Relaxed point defects in Y5Si6 (Cmmm)

Each is one defect in a periodic cell, named by the atoms that it adds and removes. Nearby atoms may have rearranged, and its site needn't be the most stable one. Unless it was free, the lattice is the bulk crystal's, which may come from another functional.

One Y vacancy (Si36Y29), relaxed in r2SCAN:
65
Lattice="3.8519 0 -8.5078 3.8519 0 17.0156 -13.4815 -14.0725 -21.2696" pbc="T T T"
Si -7.707 -12.916 -23.399
Y -7.704 -10.859 -21.27
Si -11.561 -12.915 -19.146
Si -7.7 -12.916 -19.14
Si -9.629 -11.457 -19.145
Si -5.773 -11.465 -19.137
Y -9.63 -14.069 -17.016
Y -7.712 -10.858 -17.016
Si -3.852 -7.8 -17.016
Si -1.933 -6.222 -17.014
Si -7.698 -12.915 -14.885
Si -9.63 -11.457 -14.886
Si -5.772 -11.461 -14.892
Y -5.775 -8.525 -14.896
Y -7.702 -10.864 -12.762
Y -3.854 -10.864 -12.761
Si -3.851 -7.838 -12.763
Si -1.944 -6.239 -12.76
Si -7.701 -12.927 -10.63
Si -5.784 -11.461 -10.632
Y -5.781 -8.525 -10.628
Y -1.929 -8.514 -10.629
Y -3.872 -5.53 -10.65
Y -7.704 -10.861 -8.508
Y -3.844 -10.858 -8.508
Si -3.857 -7.81 -8.511
Si -1.926 -6.236 -8.508
Si -7.706 -12.927 -6.386
Si -5.782 -11.465 -6.387
Y -5.783 -8.511 -6.382
Y -1.923 -8.514 -6.387
Y -3.852 -5.555 -6.374
Y 0.02 -5.53 -6.366
Si 0.021 -2.582 -6.328
Si 1.924 -1.191 -6.312
Si -3.852 -7.84 -4.254
Si -1.908 -6.239 -4.256
Y -1.949 -3.204 -4.255
Y 3.845 -0.058 -4.254
Y 0.021 -5.531 -2.15
Si 0.021 -2.574 -2.186
Si 1.928 -1.191 -2.196
Y -1.921 -8.511 -2.126
Y -3.852 -5.555 -2.134
Si -3.846 -7.81 0.003
Si -1.918 -6.222 -0.001
Y -1.915 -3.191 -0.016
Y 1.915 -3.191 0.016
Y 0 -0.004 0
Y 3.846 0 -0.01
Si 3.854 -2.623 2.124
Si 1.923 -1.161 2.122
Y -0.021 -5.531 2.15
Si -0.021 -2.574 2.186
Si -3.853 -7.838 4.256
Si -1.926 -6.34 4.254
Y 1.949 -3.204 4.255
Si -0.021 -2.582 6.328
Si 3.85 -2.623 6.384
Si 1.921 -1.164 6.391
Si 5.78 -1.161 6.386
Y 1.926 -3.208 8.508
Y 3.858 0 8.518
Si 1.931 -1.164 10.625
Y 3.858 -0.058 12.762

One Si vacancy (Si35Y30), relaxed in r2SCAN:
65
Lattice="3.8519 0 -8.5078 3.8519 0 17.0156 -13.4815 -14.0725 -21.2696" pbc="T T T"
Y -9.605 -14.059 -25.534
Si -7.716 -12.928 -23.395
Y -9.611 -14.061 -21.26
Y -7.713 -10.867 -21.279
Si -11.561 -12.908 -19.136
Si -7.704 -12.921 -19.143
Si -9.634 -11.46 -19.137
Si -5.773 -11.46 -19.149
Y -7.695 -10.867 -17.006
Si -3.852 -7.823 -17.016
Si -1.927 -6.232 -17.019
Si -7.692 -12.928 -14.89
Si -9.63 -11.475 -14.889
Si -5.726 -11.524 -14.891
Y -5.778 -8.522 -14.887
Y -5.803 -14.059 -12.751
Y -7.695 -10.865 -12.776
Y -3.852 -10.871 -12.779
Si -3.852 -7.823 -12.761
Si -1.927 -6.244 -12.763
Si -7.698 -12.908 -10.642
Si -5.778 -11.447 -10.635
Y -5.778 -8.514 -10.635
Y -1.929 -8.52 -10.634
Y -3.845 -5.533 -10.634
Y -9.649 -14.061 -8.518
Y -7.703 -10.871 -8.491
Y -3.861 -10.865 -8.493
Si -3.854 -7.823 -8.511
Si -1.925 -6.248 -8.505
Si -7.704 -13.134 -6.381
Si -5.83 -11.524 -6.379
Y -5.777 -8.522 -6.382
Y -1.926 -8.524 -6.381
Y -3.854 -5.551 -6.382
Y 0.002 -5.551 -6.379
Si -0.001 -2.622 -6.393
Si 1.93 -1.163 -6.321
Si -3.854 -7.827 -4.253
Si -1.927 -6.248 -4.256
Y -1.905 -3.215 -4.23
Y 1.929 -3.188 -4.205
Y -1.923 -8.52 -2.128
Y -3.852 -5.565 -2.127
Y -0.007 -5.533 -2.128
Si 0.046 -2.458 -2.129
Si -3.85 -7.827 0
Si -1.925 -6.244 0.001
Y -1.903 -3.207 -0.013
Y 1.923 -3.188 -0.049
Y 0 -5.545 2.127
Si 0 -2.631 2.127
Si 3.853 -2.622 2.139
Si 1.922 -1.163 2.067
Y 3.85 -0.017 4.246
Si -3.85 -7.823 4.257
Si -1.925 -6.232 4.258
Y 1.903 -3.207 4.267
Si 3.852 -2.633 6.381
Si -0.046 -2.458 6.383
Si 1.932 -1.182 6.374
Si 5.771 -1.182 6.387
Y 1.905 -3.215 8.484
Y 3.854 -0.017 8.515
Si 1.926 -1.173 10.635
